Relaxed structures: V(110) on TiO2(110) (rutile structure)

The metal film is strained to fit the substrate, and the learned potential PET-MAD placed it. DFT then relaxed the substrate's upper half and the film's two nearest planes, with the rest of the film rigid.

The substrate's slab alone (48 O and 24 Ti atoms), relaxed in r2SCAN+rVV10:
72
Lattice="-6.4818 2.9518 0 -6.4818 -8.8555 0 0 0 27.9142" pbc="T T F"
O -9.721 -5.894 5.5
O -9.721 -2.942 5.5
O -3.239 -2.942 5.5
O -3.239 0.01 5.5
Ti -9.721 -7.364 6.579
O -7.681 -7.371 6.554
O -11.76 -4.42 6.556
Ti -9.721 -4.412 6.579
O -7.681 -4.42 6.554
O -5.279 -4.42 6.556
Ti -3.239 -4.412 6.579
O -7.681 -1.468 6.554
O -5.279 -1.468 6.556
Ti -3.239 -1.46 6.579
O -1.199 -1.468 6.554
O -5.279 1.484 6.556
Ti -6.48 -8.854 6.844
Ti -6.48 -5.902 6.844
Ti -6.48 -2.95 6.844
Ti -6.48 0.002 6.844
O -9.721 -5.902 8.021
O -9.721 -2.95 8.021
O -3.239 -2.95 8.021
O -3.239 0.001 8.021
O -6.481 -8.854 8.69
O -6.481 -5.902 8.69
O -6.481 -2.95 8.69
O -6.481 0.002 8.69
O -8.454 -7.38 9.963
Ti -6.482 -7.38 9.963
Ti -9.723 -5.904 9.963
O -10.991 -4.428 9.963
O -8.454 -4.428 9.963
Ti -6.482 -4.428 9.963
O -4.509 -4.428 9.963
Ti -9.723 -2.952 9.963
Ti -3.241 -2.952 9.963
O -8.454 -1.476 9.963
Ti -6.482 -1.476 9.963
O -4.509 -1.476 9.963
O -1.972 -1.476 9.963
Ti -3.241 0 9.963
Ti -6.482 1.476 9.963
O -4.509 1.476 9.963
O -6.482 -8.854 11.236
O -6.482 -5.902 11.236
O -6.482 -2.95 11.236
O -6.482 0.001 11.236
O -9.722 -5.909 11.905
O -9.722 -2.957 11.905
O -3.24 -2.957 11.905
O -3.24 -0.005 11.905
Ti -6.481 -8.852 13.083
Ti -6.481 -5.9 13.083
Ti -6.481 -2.948 13.083
Ti -6.481 0.004 13.083
Ti -9.722 -7.361 13.347
Ti -9.722 -4.409 13.347
Ti -3.24 -4.409 13.347
Ti -3.24 -1.457 13.347
O -7.682 -7.376 13.371
O -11.761 -4.425 13.37
O -7.682 -4.425 13.371
O -5.279 -4.425 13.37
O -7.682 -1.473 13.371
O -5.279 -1.473 13.37
O -1.2 -1.473 13.371
O -5.279 1.479 13.37
O -9.722 -5.897 14.428
O -9.722 -2.945 14.428
O -3.24 -2.945 14.428
O -3.24 0.007 14.428

The strained film alone (52 V atoms), relaxed in r2SCAN+rVV10:
52
Lattice="-6.4818 2.9518 0 -6.4818 -8.8555 0 0 0 27.9142" pbc="T T F"
V -6.857 -5.994 16.637
V -9.35 -5.767 16.637
V -11.843 -5.539 16.637
V -3.366 -3.95 16.637
V -5.859 -3.723 16.637
V -8.353 -3.496 16.637
V -10.846 -3.269 16.637
V -2.369 -1.679 16.637
V -4.862 -1.452 16.637
V -7.355 -1.225 16.637
V -1.372 0.591 16.637
V -3.865 0.818 16.637
V -6.358 1.045 16.637
V -6.111 -7.242 18.75
V -8.604 -7.015 18.75
V -5.114 -4.972 18.75
V -7.607 -4.744 18.75
V -10.1 -4.517 18.75
V -4.116 -2.701 18.75
V -6.609 -2.474 18.75
V -9.102 -2.247 18.75
V -0.626 -0.657 18.75
V -3.119 -0.43 18.75
V -5.612 -0.203 18.75
V -8.105 0.024 18.75
V -4.615 2.067 18.75
V -6.861 -5.993 20.903
V -9.354 -5.766 20.903
V -11.847 -5.539 20.903
V -3.371 -3.95 20.903
V -5.864 -3.723 20.903
V -8.357 -3.496 20.903
V -10.85 -3.269 20.903
V -2.373 -1.679 20.903
V -4.866 -1.452 20.903
V -7.359 -1.225 20.903
V -1.376 0.591 20.903
V -3.869 0.818 20.903
V -6.362 1.045 20.903
V -6.113 -7.242 23.007
V -8.606 -7.015 23.007
V -5.116 -4.972 23.007
V -7.609 -4.745 23.007
V -10.102 -4.518 23.007
V -4.119 -2.701 23.007
V -6.612 -2.474 23.007
V -9.105 -2.247 23.007
V -0.628 -0.658 23.007
V -3.121 -0.43 23.007
V -5.614 -0.203 23.007
V -8.107 0.024 23.007
V -4.617 2.067 23.007
